Relaxed structures: Fm-3m Au(111) on P31c Si3N4(10-10)

12 cells of Au(111) on 2 of Si3N4(10-10), with [10-1] along [0001]; the film is strained by +2.5% and −3.5% in the plane and +0.7% along its normal. The learned potential PET-MAD placed the film on the substrate, for up to three pairs of terminations. DFT then relaxed up to 6 Å on each side of the interface, with the rest of the substrate held and the rest of the film rigid, and the same atoms of each slab alone.

The interface (Au60N96Si72), relaxed in r2SCAN+rVV10:
228
Lattice="5.6136 0 0 0 15.4883 0 0 0 44.8" pbc="T T F"
Si 5.57 0.753 6.87
Si 5.57 8.497 6.87
N 1.598 1.053 7.012
N 1.598 8.797 7.012
N 2.188 3.832 7.147
N 2.188 11.576 7.147
N 4.275 1.631 7.343
N 4.275 9.376 7.343
N 0.08 6.882 7.362
N 0.08 14.626 7.362
Si 2.639 2.337 7.494
Si 2.639 10.081 7.494
N 2.951 6.314 7.719
N 2.951 14.058 7.719
Si 1.681 7.311 7.973
Si 1.681 15.055 7.973
Si 2.659 4.718 8.462
Si 4.455 6.425 8.481
Si 2.659 12.462 8.462
Si 4.455 14.169 8.481
Si 4.406 1.581 9.161
N 4.346 4.861 9.158
Si 4.406 9.325 9.161
N 4.346 12.605 9.158
N 2.893 2.305 9.312
N 2.893 10.049 9.312
N 0.167 2.429 9.649
N 1.585 7.73 9.642
N 0.167 10.174 9.649
N 1.585 15.474 9.642
N 4.462 7.704 9.656
N 4.462 15.448 9.656
N 1.467 4.974 9.776
N 1.467 12.718 9.776
Si 5.582 4.106 10.087
Si 5.582 11.85 10.087
Si 1.6 1.611 10.174
Si 1.6 9.356 10.174
Si 1.617 6.413 10.726
Si 1.617 14.157 10.726
Si 4.442 7.4 11.328
Si 4.442 15.145 11.328
N 0.223 6.506 11.747
N 3.018 6.502 11.724
N 0.223 14.25 11.747
N 3.018 14.246 11.724
N 5.298 3.872 11.819
N 5.298 11.616 11.819
N 1.53 1.687 11.895
N 1.53 9.431 11.895
N 4.337 1.158 12.2
N 4.337 8.902 12.2
Si 5.612 2.301 12.47
Si 5.612 10.045 12.47
Si 5.612 5.221 12.854
Si 5.612 12.966 12.854
Si 2.806 1.349 13.02
Si 2.806 9.093 13.02
Si 2.806 6.173 13.404
Si 2.806 13.917 13.404
N 1.53 5.03 13.675
N 1.53 12.774 13.675
N 4.337 5.559 13.98
N 4.337 13.303 13.98
N 2.491 0 14.055
N 2.491 7.744 14.055
N 3.025 2.628 14.178
N 0.218 2.664 14.157
N 0.218 10.409 14.157
N 3.025 10.372 14.178
Si 1.64 3.558 14.591
Si 1.64 11.303 14.591
Si 4.447 2.557 15.169
Si 4.447 10.301 15.169
Si 2.806 0.222 15.741
Si 4.447 5.501 15.712
Si 2.806 7.966 15.741
Si 4.447 13.245 15.712
N 4.337 1.028 15.985
N 4.337 8.772 15.985
N 1.644 3.872 16.291
N 4.45 3.872 16.291
N 0.218 6.324 16.311
N 3.025 6.324 16.27
N 1.644 11.616 16.291
N 4.45 11.616 16.291
N 0.218 14.068 16.311
N 3.025 14.068 16.27
N 1.53 1.028 16.596
N 1.53 8.772 16.596
Si 5.612 0.222 16.84
Si 5.612 7.966 16.84
Si 1.64 5.501 16.869
Si 1.64 13.245 16.869
Si 1.64 2.557 17.412
Si 1.64 10.301 17.412
Si 4.447 3.558 17.99
Si 4.447 11.303 17.99
N 0.218 2.628 18.403
N 3.025 2.664 18.424
N 0.218 10.372 18.403
N 3.025 10.409 18.424
N 5.298 0 18.526
N 5.298 7.744 18.526
N 1.53 5.559 18.601
N 1.53 13.303 18.601
N 4.337 5.03 18.907
N 4.337 12.774 18.907
Si 5.612 6.173 19.177
Si 5.612 13.917 19.177
Si 5.612 1.349 19.561
Si 5.612 9.093 19.561
Si 2.806 5.221 19.727
Si 2.806 12.966 19.727
Si 2.806 2.301 20.111
Si 2.806 10.045 20.111
N 1.53 1.158 20.381
N 1.53 8.902 20.381
N 4.34 1.695 20.688
N 4.336 9.436 20.683
N 2.503 3.874 20.775
N 2.5 11.619 20.776
N 0.224 6.525 20.857
N 3.031 6.501 20.879
N 3.033 14.248 20.876
N 0.229 14.267 20.857
Si 1.641 7.425 21.292
Si 1.644 15.17 21.295
Si 4.454 6.437 21.87
Si 4.456 14.181 21.866
Si 4.458 1.642 22.423
Si 4.444 9.389 22.415
Si 2.838 4.097 22.464
Si 2.828 11.842 22.467
N 4.361 4.918 22.715
N 4.352 12.665 22.71
N 4.475 0.009 22.974
N 0.234 2.485 23.011
N 3.031 2.45 22.995
N 1.615 7.739 22.977
N 4.453 7.76 22.976
N 0.217 10.236 22.991
N 3.018 10.193 22.991
N 1.635 15.48 22.983
N 1.596 4.91 23.351
N 1.592 12.647 23.374
Si 1.609 9.368 23.54
Si 1.632 1.619 23.555
Si 0.043 4.138 23.579
Si 0.025 11.882 23.581
Si 1.622 6.447 24.163
Si 1.652 14.194 24.177
Si 4.454 7.4 24.669
Si 4.492 15.14 24.67
N 0.167 6.459 25.044
N 0.197 14.195 25.06
N 5.313 3.767 25.215
N 2.902 6.875 25.215
N 5.211 11.498 25.201
N 2.938 14.632 25.229
N 1.507 1.575 25.325
N 1.456 9.328 25.3
N 4.379 1.123 25.612
N 4.319 8.834 25.675
Si 0.006 2.259 25.902
Si 5.563 9.995 25.885
Si 2.769 0.689 26.12
Si 2.673 8.398 26.117
Au 5.427 5.202 26.668
Au 0.072 12.86 26.658
Au 2.581 2.505 28.206
Au 5.453 2.933 28.215
Au 0.12 10.605 28.204
Au 4.983 7.374 28.284
Au 2.094 7.6 28.289
Au 2.973 10.203 28.29
Au 0.304 15.055 28.279
Au 3.318 5.07 28.436
Au 3.108 15.34 28.351
Au 2.118 12.774 28.464
Au 0.528 1.445 30.517
Au 4.774 9.205 30.526
Au 1.901 4.009 30.621
Au 0.631 6.561 30.625
Au 4.644 14.322 30.62
Au 3.368 1.47 30.735
Au 4.743 4.04 30.707
Au 3.423 6.668 30.725
Au 1.924 9.201 30.732
Au 0.572 11.796 30.707
Au 3.42 11.756 30.676
Au 1.851 14.395 30.75
Au 1.943 0.549 33.047
Au 4.749 0.549 33.047
Au 0.539 3.13 33.047
Au 3.346 3.13 33.047
Au 1.943 5.711 33.047
Au 4.749 5.711 33.047
Au 0.539 8.293 33.047
Au 3.346 8.293 33.047
Au 1.943 10.874 33.047
Au 4.749 10.874 33.047
Au 0.539 13.456 33.047
Au 3.346 13.456 33.047
Au 1.943 2.253 35.433
Au 4.75 2.253 35.433
Au 0.54 4.834 35.433
Au 3.347 4.834 35.433
Au 1.943 7.416 35.433
Au 4.75 7.416 35.433
Au 0.54 9.997 35.433
Au 3.347 9.997 35.433
Au 1.943 12.579 35.433
Au 4.75 12.579 35.433
Au 0.54 15.16 35.433
Au 3.347 15.16 35.433
Au 0.541 1.379 37.881
Au 3.348 1.379 37.881
Au 1.945 3.96 37.881
Au 4.751 3.96 37.881
Au 0.541 6.541 37.881
Au 3.348 6.541 37.881
Au 1.945 9.123 37.881
Au 4.751 9.123 37.881
Au 0.541 11.704 37.881
Au 3.348 11.704 37.881
Au 1.945 14.286 37.881
Au 4.751 14.286 37.881

The strained slab of Fm-3m Au(111) alone (Au60), relaxed in r2SCAN+rVV10:
60
Lattice="5.6136 0 0 0 15.4883 0 0 0 23.04" pbc="T T F"
Au 1.975 2.368 6.762
Au 4.782 2.367 6.763
Au 0.573 4.95 6.762
Au 3.379 4.948 6.763
Au 1.977 7.531 6.762
Au 4.784 7.531 6.763
Au 0.571 10.113 6.763
Au 3.378 10.112 6.763
Au 1.975 12.694 6.761
Au 4.781 12.694 6.762
Au 0.572 15.275 6.762
Au 3.378 15.274 6.762
Au 0.57 1.451 9.163
Au 3.376 1.451 9.162
Au 1.974 4.032 9.163
Au 4.78 4.032 9.162
Au 0.57 6.613 9.163
Au 3.377 6.613 9.163
Au 1.973 9.195 9.163
Au 4.779 9.195 9.163
Au 0.569 11.777 9.163
Au 3.376 11.777 9.163
Au 1.973 14.358 9.163
Au 4.779 14.358 9.163
Au 1.971 0.545 11.525
Au 4.778 0.545 11.525
Au 0.568 3.127 11.525
Au 3.374 3.127 11.525
Au 1.971 5.708 11.525
Au 4.778 5.708 11.525
Au 0.568 8.289 11.525
Au 3.374 8.289 11.525
Au 1.971 10.871 11.525
Au 4.778 10.871 11.525
Au 0.568 13.452 11.525
Au 3.374 13.452 11.525
Au 1.972 2.25 13.911
Au 4.778 2.25 13.911
Au 0.568 4.831 13.911
Au 3.375 4.831 13.911
Au 1.972 7.412 13.911
Au 4.778 7.412 13.911
Au 0.568 9.994 13.911
Au 3.375 9.994 13.911
Au 1.972 12.575 13.911
Au 4.778 12.575 13.911
Au 0.568 15.156 13.911
Au 3.375 15.156 13.911
Au 0.57 1.375 16.359
Au 3.376 1.375 16.359
Au 1.973 3.957 16.359
Au 4.78 3.957 16.359
Au 0.57 6.538 16.359
Au 3.376 6.538 16.359
Au 1.973 9.119 16.359
Au 4.78 9.119 16.359
Au 0.57 11.701 16.359
Au 3.376 11.701 16.359
Au 1.973 14.282 16.359
Au 4.78 14.282 16.359

The interface (Au60N96Si72), relaxed in r2SCAN+rVV10:
228
Lattice="5.6136 0 0 0 15.4883 0 0 0 44.8" pbc="T T F"
N 0.843 6.242 6.593
N 0.843 13.987 6.593
N 1.518 1.291 6.776
N 1.518 9.035 6.776
N 2.784 3.973 7.174
N 2.784 11.717 7.174
Si 0.678 0.008 7.284
Si 0.678 7.752 7.284
Si 1.839 5.329 7.476
Si 1.839 13.073 7.476
Si 1.753 2.566 7.785
Si 1.753 10.31 7.785
Si 4.159 3.574 8.443
Si 4.159 11.318 8.443
N 0.137 2.799 8.68
N 0.137 10.543 8.68
N 5.445 0 8.826
N 5.445 7.744 8.826
N 3.015 2.407 8.983
N 3.015 10.151 8.983
N 1.544 5.553 9.149
N 1.544 13.297 9.149
N 4.273 5.07 9.348
N 4.273 12.814 9.348
Si 5.596 6.179 9.603
Si 5.596 13.924 9.603
Si 5.58 1.431 9.871
Si 5.58 9.175 9.871
Si 2.796 5.232 10.266
Si 2.796 12.976 10.266
Si 2.785 2.238 10.633
Si 2.785 9.982 10.633
N 1.443 1.181 10.845
N 1.443 8.926 10.845
N 4.348 1.651 11.132
N 4.348 9.395 11.132
N 2.494 3.848 11.236
N 2.494 11.592 11.236
N 0.181 6.541 11.291
N 0.181 14.285 11.291
N 2.994 6.516 11.386
N 2.994 14.26 11.386
Si 1.587 7.454 11.747
Si 1.587 15.198 11.747
Si 4.447 6.429 12.333
Si 4.447 14.173 12.333
Si 4.447 1.629 12.876
Si 2.806 4.094 12.904
Si 4.447 9.373 12.876
Si 2.806 11.838 12.904
N 4.337 4.9 13.149
N 4.337 12.644 13.149
N 3.025 2.452 13.433
N 3.025 10.196 13.433
N 1.644 0 13.454
N 4.45 0 13.454
N 0.218 2.452 13.475
N 1.644 7.744 13.454
N 4.45 7.744 13.454
N 0.218 10.196 13.475
N 1.53 4.9 13.759
N 1.53 12.644 13.759
Si 1.64 1.629 14.032
Si 5.612 4.094 14.004
Si 1.64 9.373 14.032
Si 5.612 11.838 14.004
Si 1.64 6.429 14.575
Si 1.64 14.173 14.575
Si 4.447 7.431 15.153
Si 4.447 15.175 15.153
N 0.218 6.5 15.567
N 3.025 6.536 15.588
N 0.218 14.244 15.567
N 3.025 14.281 15.588
N 5.298 3.872 15.69
N 5.298 11.616 15.69
N 1.53 1.687 15.765
N 1.53 9.431 15.765
N 4.337 1.158 16.07
N 4.337 8.902 16.07
Si 5.612 2.301 16.34
Si 5.612 10.045 16.34
Si 5.612 5.221 16.724
Si 5.612 12.966 16.724
Si 2.806 1.349 16.89
Si 2.806 9.093 16.89
Si 2.806 6.173 17.274
Si 2.806 13.917 17.274
N 1.53 5.03 17.545
N 1.53 12.774 17.545
N 4.337 5.559 17.85
N 4.337 13.303 17.85
N 2.491 0 17.925
N 2.491 7.744 17.925
N 3.025 2.628 18.048
N 0.218 2.664 18.027
N 0.218 10.409 18.027
N 3.025 10.372 18.048
Si 1.64 3.558 18.461
Si 1.64 11.303 18.461
Si 4.447 2.557 19.039
Si 4.447 10.301 19.039
Si 2.806 0.222 19.611
Si 4.447 5.501 19.582
Si 2.806 7.966 19.611
Si 4.447 13.245 19.582
N 4.337 1.028 19.855
N 4.337 8.772 19.855
N 3.025 6.324 20.14
N 3.025 14.068 20.14
N 1.644 3.872 20.161
N 4.45 3.872 20.161
N 0.218 6.324 20.182
N 1.644 11.616 20.161
N 4.45 11.616 20.161
N 0.218 14.068 20.182
N 1.53 1.028 20.466
N 1.53 8.772 20.466
Si 5.612 0.222 20.71
Si 1.64 5.501 20.739
Si 5.612 7.966 20.71
Si 1.64 13.245 20.739
Si 1.642 2.558 21.285
Si 1.654 10.3 21.283
Si 4.441 3.559 21.865
Si 4.457 11.292 21.859
N 0.22 2.633 22.27
N 3.014 2.672 22.319
N 0.236 10.375 22.271
N 3.039 10.39 22.303
N 5.304 0.007 22.404
N 5.299 7.757 22.401
N 1.531 5.558 22.464
N 1.501 13.293 22.457
N 4.33 5.036 22.773
N 4.328 12.764 22.766
Si 0 6.174 23.027
Si 5.593 13.916 23.052
Si 0.001 1.364 23.434
Si 0.019 9.109 23.437
Si 2.805 5.253 23.601
Si 2.786 12.963 23.558
Si 2.805 2.325 24.018
Si 2.819 10.056 24.006
N 1.524 1.171 24.289
N 1.543 8.902 24.269
N 4.371 1.758 24.558
N 4.401 9.525 24.582
N 2.421 11.63 24.601
N 3.033 14.293 24.614
N 2.466 3.913 24.66
N 0.241 6.507 24.701
N 3.057 6.575 24.711
N 0.196 14.264 24.757
Si 1.645 15.142 25.133
Si 1.637 7.418 25.163
Si 4.475 6.445 25.729
Si 4.37 14.144 25.737
Si 4.492 1.62 26.302
Si 2.944 4.062 26.314
Si 4.422 9.406 26.336
Si 2.755 11.756 26.289
N 4.328 4.984 26.552
N 4.135 12.699 26.588
N 2.947 10.116 26.726
N 3.116 2.465 26.816
N 4.624 7.772 26.819
N 4.223 15.479 26.8
Au 1.142 7.637 27.506
Au 2.068 15.227 27.49
Au 0.673 2.318 27.679
Au 1.087 12.626 27.779
Au 1.941 4.981 28.358
Au 5.445 10.255 28.442
Au 4.885 4.765 28.636
Au 3.529 7.323 28.732
Au 5.281 15.241 28.741
Au 2.559 10.019 28.825
Au 3.931 12.761 28.783
Au 3.252 2.276 28.926
Au 0.816 3.925 30.846
Au 5.116 6.538 30.91
Au 0.95 9.086 30.904
Au 0.901 14.229 30.903
Au 4.978 1.443 30.964
Au 2.245 6.516 30.965
Au 5.187 11.679 30.999
Au 2.351 11.771 30.97
Au 3.679 14.361 30.985
Au 2.108 1.307 31.077
Au 3.606 4.011 31.055
Au 3.797 9.099 31.054
Au 0.863 0.477 33.358
Au 3.67 0.477 33.358
Au 2.266 3.058 33.358
Au 5.073 3.058 33.358
Au 0.863 5.64 33.358
Au 3.67 5.64 33.358
Au 2.266 8.221 33.358
Au 5.073 8.221 33.358
Au 0.863 10.803 33.358
Au 3.67 10.803 33.358
Au 2.266 13.384 33.358
Au 5.073 13.384 33.358
Au 0.863 2.181 35.744
Au 3.67 2.181 35.744
Au 2.267 4.763 35.744
Au 5.074 4.763 35.744
Au 0.863 7.344 35.744
Au 3.67 7.344 35.744
Au 2.267 9.926 35.744
Au 5.074 9.926 35.744
Au 0.863 12.507 35.744
Au 3.67 12.507 35.744
Au 2.267 15.088 35.744
Au 5.074 15.088 35.744
Au 2.268 1.307 38.192
Au 5.075 1.307 38.192
Au 0.865 3.888 38.192
Au 3.672 3.888 38.192
Au 2.268 6.47 38.192
Au 5.075 6.47 38.192
Au 0.865 9.051 38.192
Au 3.672 9.051 38.192
Au 2.268 11.633 38.192
Au 5.075 11.633 38.192
Au 0.865 14.214 38.192
Au 3.672 14.214 38.192
